Relaxed structures: R-3c AlF3(01-12) on Fd-3m Lu2Ti2O7(100)

2 cells of AlF3(01-12) on 1 of Lu2Ti2O7(100), with [20-2-1] along [011]; the film is strained by +3.6% and −0.6% in the plane and +0.4% along its normal. The learned potential PET-MAD placed the film on the substrate, for up to three pairs of terminations. DFT then relaxed up to 6 Å on each side of the interface, with the rest of the substrate held and the rest of the film rigid, and the same atoms of each slab alone.

The strained slab of R-3c AlF3(01-12) alone (24 Al and 72 F atoms), relaxed in r2SCAN+rVV10:
96
Lattice="7.0265 0 0 0 7.0265 0 0 0 34.56" pbc="T T F"
F 0.574 2.084 6.805
F 4.082 5.606 6.798
F 4.129 3.433 8.235
F 0.608 6.94 8.233
F 2.632 1.469 8.259
F 6.146 4.976 8.266
Al 0.811 1.739 8.416
Al 4.324 5.259 8.409
F 4.582 0.023 8.836
Al 4.29 1.76 8.75
F 6.035 1.954 8.814
F 1.074 3.53 8.841
Al 0.778 5.268 8.751
F 2.522 5.466 8.803
F 1.033 1.429 10.272
F 4.535 4.944 10.267
F 3.926 2.066 10.414
F 0.415 5.577 10.415
F 5.967 1.391 11.776
F 0.414 3.433 11.776
F 2.452 4.9 11.774
F 3.926 6.947 11.78
Al 0.7 1.669 12.043
Al 4.211 5.182 12.042
Al 4.212 1.669 12.125
Al 0.698 5.181 12.125
F 2.446 1.944 12.4
F 4.498 3.43 12.401
F 5.958 5.461 12.397
F 0.981 6.942 12.403
F 4.488 1.28 13.826
F 0.345 1.936 13.828
F 0.975 4.793 13.826
F 3.858 5.449 13.828
F 2.349 1.218 15.265
F 3.787 3.3 15.256
F 5.862 4.731 15.265
F 0.273 6.814 15.256
Al 0.59 1.541 15.564
Al 4.105 1.535 15.564
Al 0.592 5.048 15.564
Al 4.103 5.054 15.564
F 5.859 1.853 15.88
F 0.909 3.288 15.89
F 2.346 5.367 15.88
F 4.423 6.801 15.89
F 0.836 1.141 17.295
F 3.719 1.797 17.297
F 4.349 4.654 17.295
F 0.206 5.311 17.297
F 5.723 1.079 18.734
F 0.134 3.161 18.726
F 2.21 4.592 18.734
F 3.647 6.675 18.726
Al 0.453 1.396 19.033
Al 3.964 1.402 19.033
Al 0.451 4.915 19.033
Al 3.966 4.909 19.033
F 2.207 1.714 19.349
F 5.72 5.228 19.349
F 4.284 3.149 19.359
F 0.77 6.662 19.359
F 4.21 1.002 20.764
F 0.067 1.658 20.767
F 0.697 4.515 20.764
F 3.58 5.171 20.767
F 2.071 0.94 22.204
F 3.509 3.022 22.195
F 5.584 4.453 22.204
F 7.022 6.535 22.195
Al 0.308 1.268 22.468
Al 3.82 1.264 22.547
Al 0.307 4.777 22.547
Al 3.821 4.781 22.468
F 5.581 1.568 22.819
F 0.616 3.013 22.826
F 2.067 5.082 22.819
F 4.13 6.526 22.826
F 0.581 0.875 24.181
F 4.094 4.388 24.181
F 3.498 1.496 24.325
F 7.011 5.009 24.325
F 5.503 0.977 25.805
Al 0.222 1.182 25.846
F 6.953 2.92 25.76
F 1.99 4.49 25.805
Al 3.736 4.695 25.846
F 3.439 6.434 25.76
Al 3.702 1.197 26.197
Al 0.189 4.711 26.197
F 1.881 1.48 26.337
F 5.395 4.993 26.337
F 3.915 3.021 26.369
F 0.402 6.535 26.369
F 3.934 0.853 27.813
F 0.421 4.366 27.813

The interface (24 Al, 72 F, 16 Lu, 56 O and 16 Ti atoms), relaxed in r2SCAN+rVV10:
184
Lattice="7.0265 0 0 0 7.0265 0 0 0 56" pbc="T T F"
O 4.75 1.929 6.599
O 4.758 5.097 6.601
Lu 5.204 0.005 7.536
Ti 4.697 3.513 7.485
O 3.217 3.514 8.683
O 3.661 0.001 8.893
O 5.637 2.237 8.878
O 5.636 4.782 8.882
O 6.994 7.024 9.227
Lu 3.578 1.779 10.021
Lu 3.577 5.252 10.021
Ti 6.825 1.707 10.105
Ti 6.823 5.31 10.107
O 0.046 3.511 10.909
O 1.541 1.456 11.082
O 1.54 5.573 11.082
O 5.525 1.45 11.329
O 5.524 5.577 11.329
O 3.549 3.514 11.37
O 3.53 0 11.866
Ti 1.794 7.024 12.431
Lu 1.743 3.51 12.473
Lu 5.252 3.514 12.579
Ti 5.277 0 12.662
O 0 0 13.37
O 2.046 1.467 13.779
O 4.981 1.467 13.779
O 0 3.513 13.779
O 2.046 5.559 13.779
O 4.981 5.559 13.779
O 3.513 3.513 14.189
Lu 0 1.757 15.022
Ti 3.513 1.757 15.022
Lu 0 5.27 15.022
Ti 3.513 5.27 15.022
O 3.513 0 15.854
O 0 0 16.264
O 2.046 2.046 16.264
O 4.981 2.046 16.264
O 2.046 4.981 16.264
O 4.981 4.981 16.264
O 0 3.513 16.673
Lu 1.757 0 17.506
Lu 5.27 0 17.506
Ti 1.757 3.513 17.506
Ti 5.27 3.513 17.506
O 3.513 3.513 18.339
O 3.513 0 18.748
O 1.467 2.046 18.748
O 5.559 2.046 18.748
O 1.467 4.981 18.748
O 5.559 4.981 18.748
O 0 0 19.157
Ti 0 1.757 19.99
Lu 3.513 1.757 19.99
Ti 0 5.27 19.99
Lu 3.513 5.27 19.99
O 0 3.513 20.823
O 1.467 1.467 21.232
O 5.559 1.467 21.232
O 3.513 3.513 21.232
O 1.467 5.559 21.232
O 5.559 5.559 21.232
O 3.513 0 21.641
Ti 1.762 0.001 22.36
Lu 1.714 3.504 22.392
Lu 5.266 3.492 22.53
Ti 5.297 7.002 22.579
O 0.02 7.008 23.136
O 0.038 3.472 23.593
O 2.022 5.511 23.606
O 2.006 1.438 23.733
O 5.071 1.434 23.948
O 5.047 5.527 23.867
O 3.566 3.466 24.087
Ti 3.299 5.223 24.844
Ti 3.345 1.683 24.936
Lu 0.096 5.242 24.931
Lu 0.093 1.728 24.985
O 3.477 6.95 25.663
O 1.994 4.862 26.033
O 0.32 6.988 26.058
O 6.883 3.48 26.202
O 2.252 2.213 26.27
Lu 2 6.772 27.371
Ti 1.261 3.442 27.502
F 3.465 0.921 28.355
O 0.641 1.992 28.354
F 0.041 4.717 28.423
O 2.542 4.9 28.363
F 6.643 6.708 29.685
F 5.032 4.561 29.777
F 3.022 2.977 29.861
Al 0.007 1.449 30.039
F 5.221 1.659 30.006
Al 3.477 1.258 30.123
Al 3.217 4.789 30.057
F 1.72 0.834 30.152
Al 6.76 4.942 30.184
F 3.732 6.529 30.378
F 0.082 3.187 30.53
F 1.491 5.184 30.593
F 6.984 1.054 31.819
F 3.552 4.489 31.841
F 3.296 1.584 31.862
F 6.376 5.22 31.891
F 6.46 3.044 33.301
F 1.47 4.497 33.288
F 2.964 6.537 33.282
F 5.04 0.929 33.374
Al 3.293 1.254 33.615
Al 6.77 1.28 33.593
Al 3.232 4.776 33.589
Al 6.746 4.799 33.618
F 1.512 1.552 33.809
F 3.527 3.02 33.923
F 4.988 5.069 33.929
F 0.052 6.548 33.907
F 3.539 0.913 35.35
F 6.396 1.543 35.347
F 0.026 4.426 35.35
F 2.883 5.056 35.347
F 1.39 0.841 36.778
F 2.821 2.916 36.787
F 4.903 4.354 36.778
F 6.334 6.43 36.787
Al 3.143 1.157 37.086
Al 6.651 1.159 37.086
Al 3.138 4.672 37.086
Al 6.657 4.67 37.086
F 4.891 1.477 37.411
F 6.969 2.913 37.402
F 1.378 4.99 37.411
F 3.456 6.426 37.402
F 6.913 0.773 38.819
F 2.744 1.404 38.817
F 3.4 4.287 38.819
F 6.257 4.917 38.817
F 4.764 0.702 40.247
F 1.251 4.215 40.247
F 6.195 2.777 40.256
F 2.682 6.291 40.256
Al 2.999 1.02 40.555
Al 6.518 1.018 40.555
Al 3.004 4.532 40.555
Al 6.512 4.533 40.555
F 1.239 1.338 40.881
F 3.317 2.774 40.871
F 4.752 4.851 40.881
F 6.83 6.287 40.871
F 3.261 0.634 42.288
F 6.118 1.265 42.286
F 6.774 4.148 42.288
F 2.605 4.778 42.286
F 1.112 0.563 43.717
F 2.543 2.638 43.725
F 4.625 4.076 43.717
F 6.056 6.152 43.725
Al 2.871 0.875 43.989
Al 6.384 4.389 43.989
Al 6.38 0.875 44.069
Al 2.866 4.388 44.069
F 4.616 1.184 44.348
F 6.684 2.635 44.341
F 1.102 4.697 44.348
F 3.171 6.148 44.341
F 2.478 1.148 45.703
F 5.991 4.661 45.703
F 6.612 0.552 45.846
F 3.099 4.066 45.846
F 4.523 0.494 47.282
F 6.093 2.558 47.326
F 1.01 4.007 47.282
F 2.58 6.071 47.326
Al 2.784 0.79 47.368
Al 6.298 4.303 47.368
Al 6.313 0.756 47.719
Al 2.8 4.269 47.719
F 1.111 0.97 47.891
F 3.082 2.449 47.859
F 4.624 4.483 47.891
F 6.596 5.962 47.859
F 5.969 0.989 49.334
F 2.455 4.502 49.334
